Relaxed surfaces of MnCo3Ti4 (Im-3m)

Miller indices refer to the conventional cell with roughly a = 5.9 Å. A slab's termination, or an adsorbate's site, needn't be the most stable one. Unless it was free, the lattice is the bulk crystal's, which may come from another functional.

A (110) slab (9 Co, 3 Mn and 12 Ti atoms, net moment 6.4 μB), relaxed in r2SCAN with the first 8 atoms held:
24
Lattice="5.155 0 0 -1.7183 4.8602 0 0 0 25.2226" pbc="T T F"
Ti 0.859 1.215 11.559
Co 3.437 1.215 11.559
Co 0 3.645 11.559
Ti 2.577 3.645 11.559
Mn 0 0 13.664
Ti 2.577 0 13.664
Ti -0.859 2.43 13.664
Co 1.718 2.43 13.664
Ti 0.874 1.236 7.32
Ti 2.563 3.624 7.32
Co 3.441 1.212 7.523
Co -0.005 3.648 7.523
Co 0 0 9.437
Ti 2.577 0 9.431
Ti -0.859 2.43 9.431
Mn 1.718 2.43 9.441
Ti 0.843 1.193 15.75
Ti 2.593 3.668 15.75
Co 3.422 1.226 15.804
Co 0.015 3.634 15.804
Co 0 0 17.695
Mn 1.718 2.43 17.909
Ti 2.577 0 17.953
Ti -0.859 2.43 17.953

A (211) slab (15 Co, 5 Mn and 20 Ti atoms, net moment 12.1 μB), relaxed in r2SCAN with the first 16 atoms held:
40
Lattice="5.155 0 0 0 8.4181 0 0 0 25.6354" pbc="T T F"
Ti 0.859 2.105 10.995
Co 3.437 2.105 10.995
Ti 0.859 6.314 10.995
Co 3.437 6.314 10.995
Mn 1.718 0 12.21
Ti 4.296 0 12.21
Co 1.718 4.209 12.21
Ti 4.296 4.209 12.21
Co 0 2.105 13.425
Ti 2.577 2.105 13.425
Co 0 6.314 13.425
Ti 2.577 6.314 13.425
Ti 0.859 0 14.64
Co 3.437 0 14.64
Ti 0.859 4.209 14.64
Mn 3.437 4.209 14.64
Mn 3.312 0 7.262
Ti 0.727 0 7.416
Ti 0.843 4.209 7.466
Co 3.458 4.209 7.565
Ti 4.273 2.153 8.516
Ti 4.273 6.265 8.516
Co 1.697 2.073 8.614
Co 1.697 6.345 8.614
Mn 0.04 4.209 9.747
Ti 2.57 0 9.806
Co 5.146 0 9.757
Ti 2.586 4.209 9.777
Co 1.673 2.105 15.885
Ti 4.267 2.115 15.855
Co 1.673 6.313 15.885
Ti 4.267 6.303 15.855
Co 0.07 4.209 17.023
Ti 2.65 4.209 17.088
Mn 0.002 0 17.188
Ti 2.548 0 17.201
Co 3.474 2.107 18.026
Co 3.474 6.311 18.026
Ti 0.866 2.212 18.29
Ti 0.866 6.206 18.29

A (321) slab (21 Co, 7 Mn and 28 Ti atoms, net moment 15.6 μB), relaxed in r2SCAN with the first 24 atoms held:
56
Lattice="5.155 0 0 -1.7183 12.8588 0 0 0 25.0406" pbc="T T F"
Co 1.718 5.052 10.532
Ti 4.296 5.052 10.532
Ti 0.859 11.481 10.532
Co 3.437 11.481 10.532
Mn 0 2.755 11.327
Ti 2.577 2.755 11.327
Ti -0.859 9.185 11.327
Co 1.718 9.185 11.327
Ti 0.859 0.459 12.123
Co 3.437 0.459 12.123
Co 0 6.889 12.123
Ti 2.577 6.889 12.123
Ti 0.859 4.592 12.918
Co 3.437 4.592 12.918
Mn 0 11.022 12.918
Ti 2.577 11.022 12.918
Co 1.718 2.296 13.713
Ti 4.296 2.296 13.713
Ti 0.859 8.726 13.713
Co 3.437 8.726 13.713
Co 0 0 14.509
Ti 2.577 0 14.509
Ti -0.859 6.429 14.509
Mn 1.718 6.429 14.509
Ti 2.572 1.514 7.367
Ti -0.893 7.813 7.475
Co -0.014 1.27 7.626
Co 1.759 7.707 7.573
Ti 2.6 5.485 8.115
Ti -0.846 11.907 8.07
Mn 1.71 11.995 8.053
Co -0.021 5.591 8.327
Ti 0.783 3.25 8.896
Ti 2.548 9.61 8.893
Co 3.378 3.203 9.011
Co -0.019 9.641 9.016
Co 1.752 0.926 9.7
Ti 0.87 7.336 9.737
Mn 3.444 7.356 9.724
Ti 4.325 0.95 9.756
Co -0.012 4.133 15.322
Ti 2.551 4.166 15.302
Co 1.739 10.547 15.344
Ti -0.857 10.569 15.263
Co 0.016 8.306 16.028
Mn 3.463 1.863 16.135
Ti 2.615 8.183 16.14
Ti 0.884 1.81 16.233
Co 3.467 5.879 16.724
Co -0.023 12.261 16.723
Ti 0.856 6.055 16.912
Ti 2.546 12.453 16.971
Co 1.69 3.792 17.417
Ti 0.934 10.03 17.625
Ti 4.292 3.714 17.691
Mn 3.5 10.127 17.726

A (111) slab (18 Co, 6 Mn and 24 Ti atoms, net moment 13.8 μB), relaxed in r2SCAN with the first 16 atoms held:
48
Lattice="8.4181 0 0 4.209 7.2902 0 0 0 24.1508" pbc="T T F"
Ti 2.105 1.215 10.787
Ti 6.314 1.215 10.787
Ti 4.209 4.86 10.787
Ti 8.418 4.86 10.787
Mn 4.209 2.43 11.646
Co 8.418 2.43 11.646
Co 6.314 6.075 11.646
Co 10.523 6.075 11.646
Ti 0 0 12.505
Ti 4.209 0 12.505
Ti 2.105 3.645 12.505
Ti 6.314 3.645 12.505
Co 2.105 1.215 13.364
Co 6.314 1.215 13.364
Co 4.209 4.86 13.364
Mn 8.418 4.86 13.364
Ti 6.334 3.657 7.426
Ti 10.502 3.657 7.426
Ti 8.418 7.266 7.426
Ti 0 0 7.51
Co 2.12 1.224 8.336
Co 6.298 1.224 8.336
Co 4.209 4.842 8.336
Mn 8.418 4.86 8.298
Ti 4.209 2.43 9.021
Ti 8.418 2.438 9.006
Ti 6.321 6.071 9.006
Ti 10.515 6.071 9.006
Mn 0 0 9.883
Co 4.209 0.011 9.896
Co 2.114 3.64 9.896
Co 6.304 3.64 9.896
Ti 4.209 2.43 14.225
Ti 8.418 2.468 14.226
Ti 6.347 6.056 14.226
Ti 10.49 6.056 14.226
Mn 0 0 15.121
Co 4.209 0.028 15.087
Co 2.129 3.631 15.087
Co 6.289 3.631 15.087
Ti 2.066 1.193 15.923
Ti 6.352 1.193 15.923
Ti 4.209 4.904 15.923
Ti 8.418 4.86 15.892
Co 8.418 2.348 16.538
Co 6.243 6.116 16.538
Co 10.594 6.116 16.538
Mn 4.209 2.43 16.933
